Relaxed surfaces of CF4 (C2/c)

Miller indices refer to the conventional cell with roughly a = 8.5 Å, b = 4.3 Å, c = 8.4 Å, beta = 120.0°. A slab's termination, or an adsorbate's site, needn't be the most stable one. Unless it was free, the lattice is the bulk crystal's, which may come from another functional.

A (11-1) slab (6 C and 24 F atoms), relaxed in r2SCAN+rVV10:
30
Lattice="4.5934 0 0 0.8108 7.2853 0 0 0 22.144" pbc="T T F"
F 2.913 1.407 6.422
F 4.353 5.798 6.522
F 2.387 3.492 6.624
C 2.304 2.296 7.189
F 1.03 1.96 7.324
F 1.59 6.182 7.603
C 4.912 5.831 7.72
F 4.833 4.631 8.276
F 2.881 2.33 8.379
F 4.281 6.71 8.483
F 1.133 0.529 10.049
F 2.483 4.896 10.13
F 0.566 2.603 10.272
C 0.502 1.399 10.822
F 3.828 1.038 10.948
F 4.322 5.289 11.196
C 3.055 4.927 11.322
F 2.991 3.724 11.872
F 1.074 1.43 12.014
F 2.424 5.798 12.095
F 4.68 6.901 13.661
F 0.676 3.996 13.765
F 3.317 1.696 13.868
C 3.238 0.495 14.424
F 1.967 0.144 14.541
F 2.527 4.366 14.82
C 1.253 4.03 14.955
F 1.17 2.834 15.52
F 3.797 0.528 15.622
F 0.644 4.919 15.722

A (110) slab (6 C and 24 F atoms), relaxed in r2SCAN+rVV10:
30
Lattice="4.5934 0 0 -1.0364 7.2566 0 0 0 23.5832" pbc="T T F"
F 0.642 5.524 6.485
F 2.465 6.387 7.258
C 1.189 6.147 7.515
F 1.596 0.035 7.727
F 3.314 3.622 7.794
F 3.894 1.717 8.629
F 1.092 5.384 8.594
C 3.26 2.853 8.872
F 1.995 2.598 9.168
F 3.836 3.475 9.888
F 3.344 6.487 10.096
F 1.635 0.079 10.83
C -0.667 7.083 11.124
F 4.337 0.963 11.391
F 1.487 4.587 11.399
F 2.054 2.658 12.193
F -0.726 6.291 12.184
C 1.428 3.795 12.459
F 0.162 3.543 12.753
F 2.01 4.392 13.487
F 2.555 0.146 13.696
F 4.396 1.024 14.415
C 3.131 0.769 14.712
F 2.496 1.905 14.954
F -0.331 5.495 14.989
F 3.077 0 15.789
F 0.201 3.587 15.856
C -0.428 4.732 16.068
F 2.889 4.491 16.326
F 0.119 5.355 17.099

A (31-1) slab (10 C and 40 F atoms), relaxed in r2SCAN+rVV10:
50
Lattice="7.3303 0 0 1.807 7.1955 0 0 0 24.2211" pbc="T T F"
F 7.146 6.849 6.519
F 4.095 2.436 6.654
F 2.922 4.189 7.127
F 2.046 2.222 7.313
C 3.158 2.927 7.451
F 7.133 0.148 7.619
C 7.722 6.831 7.709
F 7.8 5.583 8.142
F 5.195 0.354 8.558
F 3.571 2.86 8.707
F 6.634 2.945 8.705
F 4.967 5.485 8.871
F 2.316 0.22 9.355
F 2.989 5.616 9.734
C 4.201 6.148 9.727
C 7.125 2.897 9.932
F 1.017 3.409 9.939
F 7.174 1.639 10.342
F 6.35 3.598 10.746
F 4.727 6.071 10.939
F 7.768 6.221 11.013
F 4.351 1.517 11.154
F 3.494 3.452 11.602
F 2.348 1.654 11.957
C 3.561 2.186 11.981
C 8.258 6.153 12.24
F 2.14 6.685 12.264
F 8.326 4.886 12.619
F 7.468 6.821 13.067
F 4.051 2.117 13.208
F 7.093 2.267 13.283
F 5.469 4.741 13.475
F 4.645 6.699 13.879
F 3.472 4.93 14.282
C 4.694 5.441 14.289
C 7.618 2.191 14.495
F 1.5 2.723 14.487
F 0.366 0.923 14.866
F 6.852 2.853 15.35
F 5.185 5.393 15.517
F 8.248 5.478 15.514
F 4.817 0.789 15.663
F 4.019 2.755 16.079
C 4.097 1.507 16.512
F 2.879 0.995 16.602
C 8.661 5.412 16.77
F 2.443 6.116 16.908
F 1.566 4.15 17.094
F 7.724 5.903 17.567
F 4.673 1.489 17.702

A (11-2) slab (8 C and 32 F atoms), relaxed in r2SCAN+rVV10:
40
Lattice="4.5934 0 0 -1.9352 8.9782 0 0 0 24.9595" pbc="T T F"
F 0.594 1.908 6.462
F 1.104 0.104 7.536
C 1.186 1.425 7.541
F 2.46 1.788 7.544
F 0.078 4.593 7.552
F 0.59 1.9 8.625
F 2.782 4.706 8.592
C -0.542 5.082 8.613
F -0.475 6.405 8.588
F 1.408 8.58 9.397
F 0.036 4.632 9.715
F 2.871 2.318 10.486
F 1.916 6.802 10.516
C 1.987 8.125 10.497
F -1.337 8.5 10.516
F 0.975 2.401 11.521
C 2.239 2.792 11.549
F 2.293 4.115 11.539
F 1.366 8.613 11.56
F -0.436 6.291 12.311
F 2.818 2.337 12.649
F 1.016 0.014 13.4
F 0.09 4.512 13.42
C 0.144 5.836 13.41
F 1.408 6.227 13.439
F 3.72 0.128 14.443
F 0.466 1.826 14.444
C 0.396 0.503 14.463
F -0.488 6.31 14.473
F 2.347 3.996 15.245
F 0.975 0.048 15.562
C 2.925 3.545 16.346
F 1.793 6.728 16.334
F 2.857 2.222 16.372
F -0.399 3.922 16.367
F 2.305 4.035 17.408
F -0.077 6.84 17.416
C 1.197 7.203 17.418
F 1.279 8.524 17.424
F 1.789 6.72 18.498

A (31-2) slab (10 C and 40 F atoms), relaxed in r2SCAN+rVV10:
50
Lattice="7.3303 0 0 -1.6657 7.2295 0 0 0 24.3778" pbc="T T F"
F 0.799 1.349 6.515
F 0.072 6.632 6.544
F 2.932 1.181 6.823
F 3.381 5.905 7.015
C 1.758 0.62 7.063
C 3.537 6.046 8.321
F 1.562 0.545 8.371
F 4.369 7.048 8.561
F 1.458 3.507 8.653
F -0.273 4.8 8.743
F 4.032 4.93 8.83
F -0.516 2.659 8.894
F 2.362 6.304 8.878
C 0.263 3.682 9.204
F 4.01 2.033 9.328
F 0.393 3.761 10.518
C 4.082 2.104 10.646
F 0.306 0.835 10.994
F 4.861 3.117 10.995
F 0.347 6.734 11.003
F 4.586 0.976 11.122
F 2.868 2.291 11.144
F 5.675 5.929 11.141
C -0.869 6.938 11.487
F 2.859 5.276 11.572
F -0.809 7.021 12.806
C 2.92 5.359 12.891
F 0.848 2.776 13.234
F 3.706 6.368 13.237
F -0.87 4.092 13.255
F 6.186 1.951 13.383
F 3.41 4.232 13.384
F 1.704 5.563 13.375
C -0.365 2.964 13.732
F 3.324 1.307 13.86
F -0.293 3.034 15.05
C 3.454 1.386 15.174
F 7.014 0.138 15.548
F 4.232 2.409 15.484
F -0.312 5.993 15.5
F 3.989 0.267 15.635
F 2.259 1.561 15.724
F 5.012 5.249 15.817
F 2.154 4.522 16.007
C 5.844 6.251 16.057
C 1.958 4.448 17.314
F -1.33 6.392 17.363
F 0.784 3.886 17.555
F 1.979 5.665 17.834
F 2.917 3.719 17.863

A (111) slab (8 C and 32 F atoms), relaxed in r2SCAN+rVV10:
40
Lattice="4.5934 0 0 1.7096 8.9083 0 0 0 24.6615" pbc="T T F"
F 0.638 2.54 6.504
F 5.204 5.838 7.364
F 2.45 6.906 7.739
C 0.571 2.157 7.768
F 5.153 7.949 7.832
F 1.181 0.99 7.91
F 3.894 2.036 8.127
C 5.767 6.802 8.075
F 1.162 3.061 8.534
F 3.356 4.693 9.433
F 5.671 6.514 9.365
F 3.32 8.125 10.306
F 3.464 0.274 10.655
C 3.292 4.372 10.716
F 1.577 1.315 10.827
F 3.907 3.215 10.911
C 2.197 0.161 11.024
F 2.025 4.264 11.083
F 3.882 5.314 11.434
F 3.845 8.75 12.308
F 1.509 6.936 12.353
F 4.356 1.464 13.227
F 1.62 2.515 13.579
C 1.448 6.617 13.638
F 4.331 3.564 13.751
F 2.067 5.463 13.834
C 4.946 2.407 13.946
F 4.775 6.505 14.006
F 2.035 7.562 14.355
F 4.882 2.086 15.229
F 2.567 0.265 15.297
F 2.483 3.717 16.127
F 4.344 4.742 16.535
C 4.181 8.885 16.587
F 2.464 5.789 16.752
F 4.795 7.738 16.83
C 3.074 4.621 16.893
F 2.904 8.781 16.922
F 3.035 0.94 17.298
F 3.007 4.238 18.157
